Relaxed structures from a DFT study of these cases:
- (2,4-dimethylpentadienyl)(ethylcyclopentadienyl)ruthenium adsorbed on a full inhibitor layer of acetic acid (bound by AcOH + NH2* → C2H3O2* + NH3; 4.3 per nm²) on amorphous Si3N4 with 4.3 NH2 and 4.3 NH per nm²
- the reaction N-H* + Ru(EtCp)(dmpd) → N-Ru(EtCp)* + Hdmpd (Ru(EtCp)(dmpd) = (2,4-dimethylpentadienyl)(ethylcyclopentadienyl)ruthenium) at a full inhibitor layer of acetic acid (bound by AcOH + NH2* → C2H3O2* + NH3; 4.3 per nm²) on amorphous Si3N4 with 4.3 NH2 and 4.3 NH per nm²
- the reaction N-H* + Ru(EtCp)(dmpd) → N-Ru(dmpd)* + EtCpH (Ru(EtCp)(dmpd) = (2,4-dimethylpentadienyl)(ethylcyclopentadienyl)ruthenium) at a full inhibitor layer of acetic acid (bound by AcOH + NH2* → C2H3O2* + NH3; 4.3 per nm²) on amorphous Si3N4 with 4.3 NH2 and 4.3 NH per nm²
- the reaction [C2H3O2]* + Ru(EtCp)(dmpd) → dmpd* + [C2H3O2]Ru(EtCp) (Ru(EtCp)(dmpd) = (2,4-dimethylpentadienyl)(ethylcyclopentadienyl)ruthenium) at a full inhibitor layer of acetic acid (bound by AcOH + NH2* → C2H3O2* + NH3; 4.3 per nm²) on amorphous Si3N4 with 4.3 NH2 and 4.3 NH per nm²
- (2,4-dimethylpentadienyl)(ethylcyclopentadienyl)ruthenium adsorbed on a full inhibitor layer of acetic acid (bound by AcOH + NH2* → C2H3O2* + NH3; 4.3 per nm²), less one molecule per cell, on amorphous Si3N4 with 4.3 NH2 and 4.3 NH per nm²
- the reaction N-H* + Ru(EtCp)(dmpd) → N-Ru(dmpd)* + EtCpH (Ru(EtCp)(dmpd) = (2,4-dimethylpentadienyl)(ethylcyclopentadienyl)ruthenium) at a full inhibitor layer of acetic acid (bound by AcOH + NH2* → C2H3O2* + NH3; 4.3 per nm²), less one molecule per cell, on amorphous Si3N4 with 4.3 NH2 and 4.3 NH per nm²
- the reaction N-H* + Ru(EtCp)(dmpd) → N-Ru(EtCp)* + Hdmpd (Ru(EtCp)(dmpd) = (2,4-dimethylpentadienyl)(ethylcyclopentadienyl)ruthenium) at a full inhibitor layer of acetic acid (bound by AcOH + NH2* → C2H3O2* + NH3; 4.3 per nm²), less one molecule per cell, on amorphous Si3N4 with 4.3 NH2 and 4.3 NH per nm²
- the reaction [C2H3O2]* + Ru(EtCp)(dmpd) → dmpd* + [C2H3O2]Ru(EtCp) (Ru(EtCp)(dmpd) = (2,4-dimethylpentadienyl)(ethylcyclopentadienyl)ruthenium) at a full inhibitor layer of acetic acid (bound by AcOH + NH2* → C2H3O2* + NH3; 4.3 per nm²), less one molecule per cell, on amorphous Si3N4 with 4.3 NH2 and 4.3 NH per nm²

They can include metastable forms and reference structures, such as a clean host or a free molecule. Learned potentials proposed many of the starting structures, and made any amorphous part.

A slab (C24H53N41O10RuSi31), relaxed in r2SCAN+rVV10 with the first 39 atoms held:
160
Lattice="10.7284 0 0 0.5929 10.8538 0 0 0 30" pbc="T T F"
H 2.188 4.547 6
H 5.754 2.33 6.18
H 10.494 4.261 6.169
H 3.997 7.335 6.398
H 6.981 8.052 6.418
H 3.483 2.948 6.589
H 6.258 10.457 6.727
H 5.228 4.859 6.786
Si 1.007 4.577 6.898
H 1.956 8.568 7.009
H 10.335 1.802 7.178
N 3.734 6.919 7.282
Si 5.192 1.868 7.478
N 3.711 2.662 7.536
N 8.811 6.255 7.483
H 2.967 10.382 7.474
N 5.474 0.144 7.553
H 8.732 0.884 7.606
H 11.187 8.916 7.608
N 0.959 6.191 7.706
Si 7.428 7.49 7.714
N 8.138 0.096 7.828
Si 4.791 5.75 7.882
Si 2.231 7.385 7.867
N 10.335 8.554 8.019
N 1.193 3.546 8.275
Si 10.277 6.88 8.401
N 3.258 10.443 8.433
Si 10.619 2.415 8.501
N 6.178 6.616 8.522
Si 6.697 0.455 8.707
N 6.376 2.136 8.839
Si 2.889 3.427 8.774
Si 9.291 9.658 8.783
Si 8.696 4.95 8.914
N 7.897 8.588 8.904
N 9.094 3.269 8.985
N 3.942 4.813 9.137
N 2.371 7.853 9.543
Si 2.261 0.793 9.618
N 0.538 1.146 9.578
Si 3.481 9.259 9.634
Si 7.491 3.039 9.837
N 9.799 5.96 9.789
N 7.271 4.746 9.885
N 3.078 2.266 9.992
N 4.976 8.628 10.003
Si 6.628 8.923 10.025
Si 6.416 6.202 10.213
N 7.106 10.53 10.343
N 9.646 10.515 10.311
Si 3.931 5.087 10.831
N 3.416 10.557 10.807
Si 10.521 0.258 10.904
Si 1.973 7.067 11.102
N 7.02 7.602 11.094
N 5.009 6.286 11.239
N 2.299 5.333 11.274
N 7.768 2.501 11.476
Si 10.036 5.746 11.454
Si 8.429 10.291 11.504
Si 3.665 2.455 11.606
N 4.66 3.796 11.642
Si 4.72 7.943 11.634
N 0.964 9.678 11.614
N 0.39 7.046 11.748
N 10.508 4.096 11.809
N 4.747 1.256 12.147
N 3.044 8.001 12.13
N 10.464 1.354 12.297
Si 9.42 2.757 12.267
Si 1.436 4.23 12.326
N 8.98 8.827 12.347
Si 4.374 10.709 12.258
Si 10.655 8.557 12.435
Si 6.439 1.704 12.493
N 8.73 6.015 12.52
Si 7.94 7.492 12.504
N 2.218 2.698 12.56
H 4.913 4.109 12.578
N 5.228 9.279 12.627
Si 2.148 9.362 12.84
N 7.302 0.291 12.856
Si 1.28 1.39 13.212
H 8.491 5.336 13.234
N 2.93 10.846 13.3
H 5.926 9.307 13.354
H 7.778 0.232 13.75
O 9.039 3.205 13.822
O 6.247 2.663 13.861
O 1.293 4.937 13.857
O 7.03 7.649 13.898
N 0.878 8.806 13.873
O 3.491 5.246 14.18
C 2.346 5.355 14.57
O 6.858 5.537 14.647
O 0.834 1.811 14.747
C 6.526 6.695 14.722
H 0.937 8.178 14.661
C 5.609 2.138 14.939
O 5.302 0.968 15.002
C 8.896 2.657 15.042
O 8.597 1.5 15.226
H 4.868 7.921 15.248
H 8.591 9.364 15.25
H 4.78 3.986 15.563
C 5.598 7.27 15.732
H 3.076 0.418 15.786
C 1.472 1.795 15.949
C 1.954 5.928 15.894
H 0.947 6.341 15.868
C 5.324 3.147 15.999
H 10.128 4.081 16
H 8.404 4.475 15.991
C 9.126 3.667 16.117
H 8.728 6.802 16.093
C 9.185 8.999 16.074
H 2.106 10.513 16.07
H 2.678 6.675 16.214
C 2.137 0.514 16.337
H 5.106 6.468 16.275
H 6.261 3.554 16.381
H 6.196 7.881 16.419
C 9.231 7.65 16.531
O 1.439 2.776 16.648
H 1.949 5.105 16.614
H 4.757 2.68 16.801
H 10.183 10.848 16.778
C 10.035 9.785 16.898
H 6.322 10.443 16.947
H 9.027 3.207 17.098
H 2.349 0.537 17.403
H 7.18 1.344 17.62
C 10.111 7.616 17.667
C 10.621 8.936 17.888
C 6.486 9.878 17.861
Ru 8.402 8.884 18.142
H 5.65 9.245 18.135
H 10.38 6.735 18.234
H 1.925 9.199 18.425
H 0.225 0.616 18.646
C 7.046 1.134 18.682
C 0.937 9.311 18.894
C 7.242 10.548 18.866
H 6.058 7.691 19.011
H 6.258 1.796 19.058
H 7.974 1.374 19.204
C 7.107 7.553 19.24
H 7.391 6.504 19.309
C 0.802 10.725 19.443
H 0.913 8.586 19.713
C 7.757 9.837 19.993
H 10.584 10.834 19.976
H 1.024 0.104 20.13
C 7.79 8.418 20.15
H 8.388 10.406 20.672
H 9.108 6.897 20.891
C 8.697 7.855 21.212
H 9.523 8.529 21.445
H 8.135 7.676 22.134

A slab (C24H53N41O10RuSi31), relaxed in r2SCAN+rVV10 with the first 39 atoms held:
160
Lattice="10.7284 0 0 0.5929 10.8538 0 0 0 30" pbc="T T F"
H 2.188 4.547 6
H 5.754 2.33 6.18
H 10.494 4.261 6.169
H 3.997 7.335 6.398
H 6.981 8.052 6.418
H 3.483 2.948 6.589
H 6.258 10.457 6.727
H 5.228 4.859 6.786
Si 1.007 4.577 6.898
H 1.956 8.568 7.009
H 10.335 1.802 7.178
N 3.734 6.919 7.282
Si 5.192 1.868 7.478
N 3.711 2.662 7.536
N 8.811 6.255 7.483
H 2.967 10.382 7.474
N 5.474 0.144 7.553
H 8.732 0.884 7.606
H 11.187 8.916 7.608
N 0.959 6.191 7.706
Si 7.428 7.49 7.714
N 8.138 0.096 7.828
Si 4.791 5.75 7.882
Si 2.231 7.385 7.867
N 10.335 8.554 8.019
N 1.193 3.546 8.275
Si 10.277 6.88 8.401
N 3.258 10.443 8.433
Si 10.619 2.415 8.501
N 6.178 6.616 8.522
Si 6.697 0.455 8.707
N 6.376 2.136 8.839
Si 2.889 3.427 8.774
Si 9.291 9.658 8.783
Si 8.696 4.95 8.914
N 7.897 8.588 8.904
N 9.094 3.269 8.985
N 3.942 4.813 9.137
N 2.371 7.853 9.543
Si 2.261 0.793 9.618
N 0.538 1.146 9.578
Si 3.481 9.259 9.634
Si 7.491 3.039 9.837
N 9.8 5.959 9.789
N 7.271 4.746 9.884
N 3.079 2.265 9.991
N 4.976 8.628 10.005
Si 6.628 8.922 10.026
Si 6.416 6.202 10.213
N 7.106 10.529 10.343
N 9.646 10.515 10.31
Si 3.932 5.087 10.832
N 3.416 10.556 10.807
Si 10.52 0.258 10.904
Si 1.972 7.067 11.102
N 7.023 7.6 11.092
N 5.009 6.287 11.238
N 2.299 5.332 11.272
N 7.769 2.502 11.477
Si 10.035 5.746 11.454
Si 8.428 10.291 11.504
Si 3.666 2.455 11.604
N 4.661 3.796 11.642
Si 4.717 7.943 11.635
N 0.965 9.678 11.613
N 0.39 7.046 11.747
N 10.508 4.096 11.812
N 4.748 1.256 12.145
N 3.042 7.999 12.133
N 10.464 1.353 12.296
Si 9.42 2.757 12.268
Si 1.438 4.229 12.326
N 8.979 8.828 12.347
Si 4.375 10.709 12.257
Si 10.655 8.557 12.434
Si 6.439 1.705 12.493
N 8.731 6.015 12.52
Si 7.94 7.492 12.503
N 2.218 2.696 12.556
H 4.909 4.108 12.579
N 5.232 9.279 12.623
Si 2.148 9.362 12.841
N 7.301 0.292 12.856
Si 1.28 1.39 13.21
H 8.489 5.338 13.235
N 2.931 10.846 13.3
H 5.91 9.298 13.369
H 7.778 0.236 13.749
O 9.044 3.199 13.827
O 6.248 2.663 13.861
O 1.301 4.944 13.855
O 7.029 7.646 13.898
N 0.876 8.807 13.872
O 3.506 5.215 14.167
C 2.365 5.353 14.558
O 0.838 1.809 14.746
O 6.887 5.535 14.662
C 6.553 6.693 14.741
H 0.933 8.18 14.66
C 5.606 2.139 14.938
O 5.292 0.97 14.995
C 8.903 2.637 15.042
O 8.594 1.482 15.213
H 8.615 9.341 15.234
H 5.005 8.025 15.364
H 4.764 3.972 15.574
H 3.078 0.397 15.805
C 5.667 7.268 15.787
C 1.521 1.825 15.925
C 2 5.97 15.87
H 0.966 6.309 15.886
C 5.331 3.144 16.002
H 10.169 4.016 16.022
H 8.457 4.461 16.008
C 9.154 3.629 16.129
H 2.684 6.786 16.099
H 8.752 6.786 16.095
C 9.206 8.982 16.063
H 2.083 10.544 16.097
C 2.139 0.531 16.348
H 5.104 6.474 16.269
H 6.27 3.568 16.36
C 9.252 7.638 16.529
H 6.319 7.764 16.52
O 1.562 2.839 16.573
H 2.108 5.197 16.636
H 4.787 2.672 16.816
H 10.196 10.837 16.762
C 10.05 9.775 16.888
H 6.358 10.461 16.918
H 9.033 3.161 17.103
H 2.349 0.571 17.415
H 7.228 1.353 17.595
C 10.125 7.611 17.67
C 6.508 9.898 17.835
C 10.632 8.934 17.887
Ru 8.414 8.884 18.131
H 5.664 9.276 18.105
H 10.393 6.734 18.243
H 1.933 9.209 18.427
H 0.22 0.619 18.641
C 7.095 1.142 18.658
C 7.268 10.562 18.843
C 0.944 9.316 18.894
H 6.321 1.817 19.04
H 6.05 7.717 18.988
H 8.03 1.366 19.176
C 7.096 7.567 19.223
H 7.368 6.516 19.297
C 0.8 10.73 19.441
H 0.923 8.593 19.714
C 7.768 9.847 19.976
H 10.583 10.837 19.975
H 1.023 0.114 20.126
C 7.785 8.427 20.135
H 8.401 10.409 20.657
H 9.092 6.898 20.879
C 8.679 7.854 21.202
H 9.505 8.524 21.449
H 8.107 7.669 22.116

A slab (C24H53N41O10RuSi31), relaxed in r2SCAN+rVV10 with the first 39 atoms held:
160
Lattice="10.7284 0 0 0.5929 10.8538 0 0 0 30" pbc="T T F"
H 2.188 4.547 6
H 5.754 2.33 6.18
H 10.494 4.261 6.169
H 3.997 7.335 6.398
H 6.981 8.052 6.418
H 3.483 2.948 6.589
H 6.258 10.457 6.727
H 5.228 4.859 6.786
Si 1.007 4.577 6.898
H 1.956 8.568 7.009
H 10.335 1.802 7.178
N 3.734 6.919 7.282
Si 5.192 1.868 7.478
N 3.711 2.662 7.536
N 8.811 6.255 7.483
H 2.967 10.382 7.474
N 5.474 0.144 7.553
H 8.732 0.884 7.606
H 11.187 8.916 7.608
N 0.959 6.191 7.706
Si 7.428 7.49 7.714
N 8.138 0.096 7.828
Si 4.791 5.75 7.882
Si 2.231 7.385 7.867
N 10.335 8.554 8.019
N 1.193 3.546 8.275
Si 10.277 6.88 8.401
N 3.258 10.443 8.433
Si 10.619 2.415 8.501
N 6.178 6.616 8.522
Si 6.697 0.455 8.707
N 6.376 2.136 8.839
Si 2.889 3.427 8.774
Si 9.291 9.658 8.783
Si 8.696 4.95 8.914
N 7.897 8.588 8.904
N 9.094 3.269 8.985
N 3.942 4.813 9.137
N 2.371 7.853 9.543
Si 2.26 0.793 9.618
N 0.537 1.146 9.578
Si 3.481 9.258 9.634
Si 7.491 3.039 9.837
N 9.799 5.96 9.789
N 7.271 4.746 9.883
N 3.078 2.265 9.991
N 4.976 8.627 10.006
Si 6.628 8.922 10.027
Si 6.417 6.202 10.213
N 7.105 10.529 10.342
N 9.645 10.514 10.311
Si 3.932 5.088 10.831
N 3.417 10.556 10.806
Si 10.52 0.258 10.905
Si 1.971 7.067 11.102
N 7.027 7.598 11.091
N 5.011 6.286 11.24
N 2.299 5.333 11.272
N 7.77 2.503 11.477
Si 10.035 5.746 11.455
Si 8.427 10.291 11.506
Si 3.666 2.455 11.604
N 4.66 3.796 11.64
Si 4.716 7.942 11.636
N 0.965 9.678 11.613
N 0.389 7.046 11.747
N 10.509 4.097 11.813
N 4.748 1.257 12.145
N 3.041 7.999 12.133
N 10.464 1.353 12.297
Si 9.42 2.758 12.269
Si 1.438 4.23 12.327
Si 4.376 10.709 12.256
Si 10.654 8.558 12.435
N 8.978 8.828 12.351
Si 6.439 1.706 12.493
N 8.728 6.013 12.52
Si 7.94 7.491 12.504
N 2.218 2.697 12.557
H 4.909 4.107 12.577
N 5.235 9.28 12.62
Si 2.147 9.362 12.841
N 7.3 0.293 12.856
Si 1.28 1.389 13.209
H 8.508 5.348 13.253
N 2.933 10.846 13.299
H 5.901 9.293 13.377
H 7.773 0.234 13.751
O 9.05 3.196 13.831
O 6.249 2.671 13.857
O 1.302 4.947 13.854
O 7.025 7.641 13.897
N 0.876 8.807 13.873
O 3.505 5.232 14.167
C 2.362 5.367 14.555
O 0.844 1.8 14.749
O 6.956 5.551 14.726
H 0.933 8.179 14.66
C 6.574 6.696 14.761
C 5.61 2.15 14.937
O 5.296 0.982 14.999
C 8.919 2.624 15.042
O 8.59 1.473 15.207
H 4.893 7.901 15.272
H 8.629 9.314 15.255
H 4.767 3.985 15.569
H 3.083 0.375 15.801
C 5.633 7.265 15.762
C 1.562 1.837 15.908
C 1.993 5.995 15.862
H 0.946 6.288 15.891
C 5.339 3.16 15.998
H 10.212 3.991 16.006
H 8.5 4.431 16.05
C 9.201 3.599 16.136
H 2.643 6.847 16.06
C 9.22 8.975 16.092
H 2.078 10.562 16.134
H 8.766 6.78 16.181
H 6.278 3.588 16.348
H 5.153 6.463 16.315
C 2.155 0.54 16.355
H 6.221 7.892 16.445
O 1.65 2.87 16.52
H 2.156 5.247 16.642
C 9.269 7.642 16.592
H 10.208 10.848 16.744
H 4.798 2.691 16.816
C 10.064 9.79 16.897
H 6.375 10.484 16.927
H 9.109 3.115 17.105
H 2.385 0.602 17.417
H 7.258 1.378 17.573
C 10.145 7.645 17.731
C 10.649 8.973 17.915
C 6.529 9.933 17.851
H 5.687 9.312 18.131
Ru 8.434 8.925 18.162
H 10.415 6.782 18.325
H 1.948 9.266 18.459
H 0.23 0.68 18.604
C 7.112 1.191 18.638
C 7.287 10.614 18.848
C 0.956 9.384 18.915
H 6.332 1.872 18.994
H 6.073 7.774 19.037
H 8.039 1.429 19.164
C 7.117 7.627 19.279
H 7.388 6.577 19.374
C 0.807 10.812 19.423
H 0.929 8.684 19.756
H 9.992 0.077 19.947
C 7.788 9.919 19.992
H 1.023 0.217 20.108
C 7.805 8.503 20.176
H 8.421 10.493 20.664
H 9.116 6.987 20.939
C 8.702 7.947 21.25
H 9.526 8.623 21.486
H 8.131 7.773 22.168

A slab (C10H33N41O10Si31), relaxed in r2SCAN+rVV10 with the first 39 atoms held:
125
Lattice="10.7284 0 0 0.5929 10.8538 0 0 0 25" pbc="T T F"
H 2.188 4.547 6
H 5.754 2.33 6.18
H 10.494 4.261 6.169
H 3.997 7.335 6.398
H 6.981 8.052 6.418
H 3.483 2.948 6.589
H 6.258 10.457 6.727
H 5.228 4.859 6.786
Si 1.007 4.577 6.898
H 1.956 8.568 7.009
H 10.335 1.802 7.179
N 3.734 6.919 7.282
Si 5.192 1.868 7.478
N 3.711 2.662 7.536
N 8.811 6.255 7.483
H 2.967 10.382 7.474
N 5.474 0.144 7.553
H 8.732 0.884 7.606
H 11.187 8.916 7.608
N 0.959 6.191 7.706
Si 7.428 7.49 7.714
N 8.138 0.096 7.828
Si 4.791 5.75 7.882
Si 2.231 7.385 7.867
N 10.335 8.554 8.019
N 1.193 3.546 8.275
Si 10.277 6.88 8.401
N 3.258 10.443 8.433
Si 10.619 2.415 8.501
N 6.178 6.616 8.522
Si 6.697 0.455 8.707
N 6.376 2.136 8.839
Si 2.889 3.427 8.774
Si 9.291 9.658 8.783
Si 8.696 4.95 8.914
N 7.897 8.588 8.904
N 9.094 3.269 8.985
N 3.942 4.813 9.137
N 2.371 7.853 9.543
Si 2.262 0.793 9.617
N 0.54 1.147 9.576
Si 3.483 9.259 9.634
Si 7.491 3.037 9.841
N 9.796 5.962 9.791
N 7.271 4.745 9.883
N 3.082 2.263 9.988
N 4.976 8.626 10.005
Si 6.629 8.922 10.026
Si 6.417 6.201 10.214
N 7.104 10.529 10.341
N 9.645 10.52 10.309
Si 3.934 5.087 10.831
N 3.416 10.557 10.808
Si 10.518 0.265 10.902
Si 1.973 7.065 11.1
N 7.026 7.599 11.094
N 5.01 6.287 11.241
N 2.301 5.332 11.272
N 7.769 2.501 11.481
Si 10.032 5.745 11.454
Si 8.425 10.297 11.505
Si 3.668 2.453 11.601
N 4.662 3.794 11.637
Si 4.717 7.943 11.637
N 0.963 9.687 11.618
N 0.39 7.044 11.745
N 10.509 4.103 11.822
N 3.041 7.998 12.134
N 4.746 1.258 12.153
N 10.463 1.358 12.291
Si 9.417 2.761 12.28
Si 1.44 4.231 12.326
N 8.985 8.832 12.338
Si 4.373 10.71 12.261
Si 10.657 8.558 12.425
Si 6.438 1.708 12.504
N 2.217 2.698 12.547
N 8.715 6.006 12.516
Si 7.948 7.496 12.5
H 4.902 4.101 12.577
N 5.225 9.279 12.627
Si 2.146 9.362 12.84
N 7.29 0.288 12.86
Si 1.279 1.393 13.199
H 8.613 5.406 13.329
H 5.927 9.306 13.349
N 2.928 10.846 13.302
H 7.752 0.204 13.759
O 9.066 3.177 13.849
O 6.262 2.685 13.857
O 1.319 4.946 13.859
O 7.034 7.662 13.888
N 0.877 8.784 13.873
O 3.526 5.194 14.178
C 2.385 5.33 14.569
H 0.981 8.072 14.581
O 0.853 1.788 14.74
C 6.741 6.823 14.904
O 5.273 1.04 15.044
C 5.641 2.188 14.966
C 8.979 2.566 15.055
O 7.324 5.784 15.087
H 4.751 7.494 15.114
O 8.614 1.426 15.199
H 4.865 4.034 15.635
C 5.631 7.361 15.748
H 2.799 0.081 15.916
C 1.635 1.821 15.859
C 2.034 5.956 15.886
C 5.477 3.219 16.029
H 10.398 3.814 15.995
H 0.96 6.069 16.011
H 2.536 6.921 15.971
H 8.738 4.379 16.129
H 5.909 8.345 16.134
C 9.369 3.491 16.16
O 2.002 2.873 16.313
H 6.446 3.651 16.281
H 1.692 10.652 16.298
C 1.933 0.483 16.45
H 5.407 6.675 16.559
H 2.417 5.308 16.675
H 5.002 2.774 16.898
H 9.282 2.985 17.118
H 2.182 0.594 17.502

A slab (C24H53N41O10RuSi31), relaxed in r2SCAN+rVV10 with the first 39 atoms held:
160
Lattice="10.7284 0 0 0.5929 10.8538 0 0 0 30" pbc="T T F"
H 2.188 4.547 6
H 5.754 2.33 6.18
H 10.494 4.261 6.169
H 3.997 7.335 6.398
H 6.981 8.052 6.417
H 3.483 2.948 6.589
H 6.258 10.457 6.727
H 5.228 4.859 6.786
Si 1.007 4.577 6.898
H 1.956 8.568 7.009
H 10.335 1.802 7.178
N 3.734 6.919 7.282
Si 5.192 1.868 7.478
N 3.711 2.662 7.536
N 8.811 6.255 7.483
H 2.967 10.382 7.474
N 5.474 0.144 7.553
H 8.732 0.884 7.606
H 11.187 8.916 7.608
N 0.959 6.191 7.706
Si 7.428 7.49 7.714
N 8.138 0.096 7.828
Si 4.791 5.75 7.882
Si 2.231 7.385 7.867
N 10.335 8.554 8.019
N 1.193 3.546 8.275
Si 10.277 6.88 8.401
N 3.258 10.443 8.433
Si 10.619 2.415 8.501
N 6.178 6.616 8.522
Si 6.697 0.455 8.707
N 6.376 2.136 8.839
Si 2.889 3.427 8.774
Si 9.291 9.658 8.783
Si 8.696 4.95 8.914
N 7.897 8.588 8.904
N 9.094 3.269 8.985
N 3.942 4.813 9.137
N 2.371 7.853 9.543
Si 2.257 0.794 9.614
N 0.535 1.138 9.575
Si 3.473 9.263 9.641
Si 7.488 3.04 9.832
N 9.804 5.963 9.789
N 7.271 4.748 9.884
N 3.085 2.26 9.985
N 4.968 8.632 10.013
Si 6.621 8.925 10.019
Si 6.412 6.204 10.21
N 7.109 10.528 10.348
N 9.655 10.487 10.311
Si 3.936 5.088 10.832
N 3.402 10.565 10.813
Si 10.531 0.226 10.905
Si 1.966 7.083 11.118
N 7.027 7.602 11.074
N 5.01 6.29 11.246
N 2.304 5.342 11.272
N 7.768 2.493 11.463
Si 10.047 5.748 11.452
Si 8.44 10.269 11.504
Si 3.676 2.446 11.595
N 4.674 3.785 11.622
Si 4.703 7.948 11.647
N 0.961 9.659 11.656
N 10.524 4.098 11.793
N 0.391 7.043 11.783
N 4.74 1.248 12.181
Si 9.425 2.756 12.235
N 3.034 8.007 12.157
N 10.459 1.35 12.272
Si 1.447 4.228 12.306
Si 4.346 10.704 12.271
N 8.978 8.811 12.371
Si 6.446 1.69 12.488
N 2.217 2.688 12.533
N 8.726 5.998 12.506
Si 7.94 7.475 12.475
Si 10.659 8.547 12.521
H 4.919 4.091 12.562
N 5.207 9.28 12.648
N 7.319 0.283 12.85
Si 2.113 9.347 12.929
Si 1.266 1.394 13.182
H 8.433 5.289 13.169
N 2.319 -0.001 13.324
H 5.974 9.351 13.297
H 7.801 0.238 13.741
O 9.053 3.245 13.775
O 6.983 7.606 13.838
O 6.294 2.643 13.868
O 1.374 4.86 13.884
N 0.865 8.769 13.979
O 3.606 5.046 14.073
C 2.499 5.101 14.572
O 0.738 1.801 14.706
O 6.894 5.526 14.678
C 6.518 6.673 14.69
H 9.359 6.676 14.927
C 5.893 2.068 15.027
H 3.227 2.653 15.019
C 8.935 2.729 15.01
O 5.629 0.891 15.119
H 4.542 7.231 15.051
H 8.474 9.251 15.059
O 8.617 1.587 15.225
H 3.238 1.03 15.65
C 5.485 7.232 15.604
H 3.113 8.644 15.694
C 2.859 2.035 15.84
H 10.184 4.21 15.837
C 9.44 7.357 15.761
C 8.989 8.7 15.832
H 2.432 10.339 15.8
C 1.373 2.03 15.874
H 5.169 3.881 15.872
H 8.473 4.584 15.907
H 5.716 8.26 15.879
C 9.202 3.783 16.036
C 2.248 5.443 15.997
H 1.718 6.406 16.026
Ru 11.131 8.638 15.979
C 5.809 3.044 16.156
C 2.444 9.333 16.196
H 6.79 3.466 16.348
H 1.603 4.699 16.468
H 3.184 5.531 16.54
H 5.37 6.601 16.482
H 3.232 2.393 16.793
O 0.728 2.22 16.876
H 7.505 0.085 17.043
H 5.443 2.538 17.044
H 9.171 3.365 17.037
C 10.122 7.068 17
C 9.359 9.253 17.117
H 10.558 6.121 17.277
H 9.142 0.483 17.441
C 2.011 9.08 17.5
C 8.953 10.601 17.634
C 10.013 8.214 17.836
H 0.58 0.197 17.873
H 4.563 9.563 17.861
C 2.507 7.875 18.227
H 5.772 8.345 18.307
H 1.8 7.076 18.437
C 1.653 10.235 18.408
C 4.813 8.791 18.589
C 3.748 7.742 18.712
H 10.412 8.294 18.834
H 2.574 10.627 18.857
H 4.997 6.017 18.985
C 8.594 10.586 19.117
H 1.013 9.923 19.234
H 7.817 9.849 19.33
H 7.631 0.712 19.426
C 4.152 6.516 19.473
H 3.332 5.801 19.557
H 4.975 9.273 19.56
H 9.458 10.352 19.741
H 4.492 6.773 20.481

A slab (C17H41N41O10RuSi31), relaxed in r2SCAN+rVV10 with the first 39 atoms held:
141
Lattice="10.7284 0 0 0.5929 10.8538 0 0 0 30" pbc="T T F"
H 2.188 4.547 6
H 5.754 2.33 6.18
H 10.494 4.261 6.169
H 3.997 7.335 6.398
H 6.981 8.052 6.417
H 3.483 2.948 6.589
H 6.258 10.457 6.727
H 5.228 4.859 6.786
Si 1.007 4.577 6.898
H 1.956 8.568 7.009
H 10.335 1.802 7.178
N 3.734 6.919 7.282
Si 5.192 1.868 7.478
N 3.711 2.662 7.536
N 8.811 6.255 7.483
H 2.967 10.382 7.474
N 5.474 0.144 7.553
H 8.732 0.884 7.606
H 11.187 8.916 7.608
N 0.959 6.191 7.706
Si 7.428 7.49 7.714
N 8.138 0.096 7.828
Si 4.791 5.75 7.882
Si 2.231 7.385 7.867
N 10.335 8.554 8.019
N 1.193 3.546 8.275
Si 10.277 6.88 8.401
N 3.258 10.443 8.433
Si 10.619 2.415 8.501
N 6.178 6.616 8.522
Si 6.697 0.455 8.707
N 6.376 2.136 8.839
Si 2.889 3.427 8.774
Si 9.291 9.658 8.783
Si 8.696 4.95 8.914
N 7.897 8.588 8.904
N 9.094 3.269 8.985
N 3.942 4.813 9.137
N 2.371 7.853 9.543
Si 2.26 0.794 9.615
N 0.539 1.151 9.578
Si 3.477 9.26 9.637
Si 7.489 3.038 9.839
N 9.797 5.961 9.792
N 7.272 4.747 9.886
N 3.082 2.262 9.986
N 4.973 8.628 10.002
Si 6.624 8.924 10.021
Si 6.414 6.203 10.215
N 7.106 10.529 10.342
N 9.649 10.523 10.304
Si 3.936 5.08 10.832
N 3.409 10.56 10.807
Si 10.525 0.258 10.902
Si 1.978 7.063 11.102
N 7.013 7.609 11.101
N 5.008 6.285 11.241
N 2.303 5.328 11.267
N 7.766 2.496 11.478
Si 10.038 5.747 11.458
Si 8.435 10.291 11.496
Si 3.668 2.446 11.599
N 4.672 3.781 11.626
Si 4.718 7.945 11.637
N 0.969 9.678 11.609
N 0.397 7.041 11.747
N 10.516 4.104 11.828
N 3.039 8.002 12.134
N 4.74 1.244 12.156
N 10.459 1.354 12.298
Si 9.419 2.761 12.266
Si 1.45 4.232 12.333
N 8.995 8.829 12.33
Si 4.355 10.703 12.264
Si 10.665 8.551 12.434
Si 6.432 1.694 12.495
N 2.217 2.687 12.548
N 8.722 6.016 12.521
Si 7.952 7.503 12.498
H 4.906 4.094 12.567
N 5.201 9.273 12.652
N 7.291 0.275 12.853
Si 2.13 9.35 12.864
Si 1.275 1.391 13.211
H 6.016 9.375 13.237
H 8.528 5.353 13.262
N 2.913 10.841 13.308
H 7.774 0.21 13.742
O 9.031 3.227 13.815
O 6.24 2.647 13.869
O 1.384 4.912 13.881
O 7.063 7.725 13.896
N 0.878 8.731 13.898
O 3.614 5.118 14.052
C 2.509 5.215 14.549
O 0.828 1.817 14.747
O 6.829 5.687 14.801
C 6.506 6.849 14.759
O 5.338 0.938 15.032
C 5.628 2.11 14.959
C 8.864 2.679 15.03
H 4.562 7.595 15.056
O 8.568 1.52 15.205
H 5.105 4.075 15.613
C 5.487 7.503 15.634
H 2.882 0.254 15.662
H 8.774 7.198 15.674
Ru 11.073 8.807 15.767
C 2.253 5.685 15.935
H 1.731 6.653 15.881
H 5.804 8.508 15.913
H 8.47 9.918 15.895
C 1.416 1.786 15.972
C 5.378 3.111 16.037
H 10.054 4.138 15.982
H 8.321 4.485 15.977
C 9.065 3.696 16.104
C 9.314 7.865 16.327
H 1.934 10.551 16.337
C 2.09 0.512 16.363
H 1.598 4.978 16.443
C 9.157 9.293 16.449
H 3.188 5.793 16.477
H 5.301 6.887 16.509
H 6.306 3.25 16.598
O 1.314 2.739 16.703
H 4.613 2.731 16.711
H 9.812 0.973 17.083
H 8.979 3.237 17.086
C 10.34 7.465 17.25
H 2.476 0.608 17.374
H 10.699 6.458 17.397
C 10.081 9.761 17.446
C 9.644 0.31 17.932
C 10.795 8.627 17.929
H 7.541 0.82 18.008
H 10.524 0.37 18.577
H 0.872 8.664 18.648
C 8.399 0.785 18.683
H 8.551 1.786 19.093
H 8.154 0.115 19.509
